Crystal record: SrCa3Zr2S4Te4 (Amm2)

SrCa3Zr2S4Te4 was modelled from Ba2ZrS2Te2 (I4/mmm; itself a constructed crystal) by replacing 25% of the Ba by Sr in an ordered pattern, then replacing Ba by Ca.

Structure relaxed by PBEsol in the program GPAW. Also run on that structure: r2SCAN (VASP). Relaxed separately: the machine-learned potential SevenNet-l3i5.

Computing times, on virtual CPUs of a shared AMD EPYC server
Method | k-points | One run
PBEsol (GPAW) | 5×5×5 | 7.9 min on 8 CPUs
r2SCAN (VASP) | 5×5×5 | not given
SevenNet-l3i5 | n/a | under 1 s on 1 CPU
One run is the wall time to compute the 14-atom cell from scratch, at fixed geometry with those k-points, plus any analysis of its bands, orbitals and charges, which differs between methods.

A machine-learned potential finds that this structure, once disturbed, distorts and gains at least 68 meV per atom. The formation energy's elemental references include the S8 molecule. The density of states is a broadened average over interpolated bands, and can be 20% or more from the value at the Fermi level itself.

data_SrCa3Zr2S4Te4
_symmetry_space_group_name_H-M 'Amm2'
_symmetry_Int_Tables_number 38
_cell_length_a 6.882
_cell_length_b 6.883
_cell_length_c 16.217
_cell_angle_alpha 90
_cell_angle_beta 90
_cell_angle_gamma 90
loop_
_atom_site_label
_atom_site_fract_x
_atom_site_fract_y
_atom_site_fract_z
S1 0.2517 0.2515 0.4994
Zr1 0 0 0.0031
Zr2 0.5 0 0.4968
Te1 0 0 0.8263
Te2 0.5 0 0.3204
Te3 0.5 0 0.677
Te4 0 0 0.1799
Sr1 0 0 0.6279
Ca1 0.5 0 0.1251
Ca2 0.5 0 0.8722
Ca3 0 0 0.3739

Formation energy (eV/atom): PBEsol gives −1.533, SevenNet-l3i5 gives −1.527
Volume per atom (Å³): PBEsol gives 27.43, SevenNet-l3i5 gives 28.68
Density of states within 0.4 eV of E_F (states/eV per atom): PBEsol gives 0.32, r2SCAN gives 0.26

It has no band gap in PBEsol, and the states at the Fermi level are mainly Te p.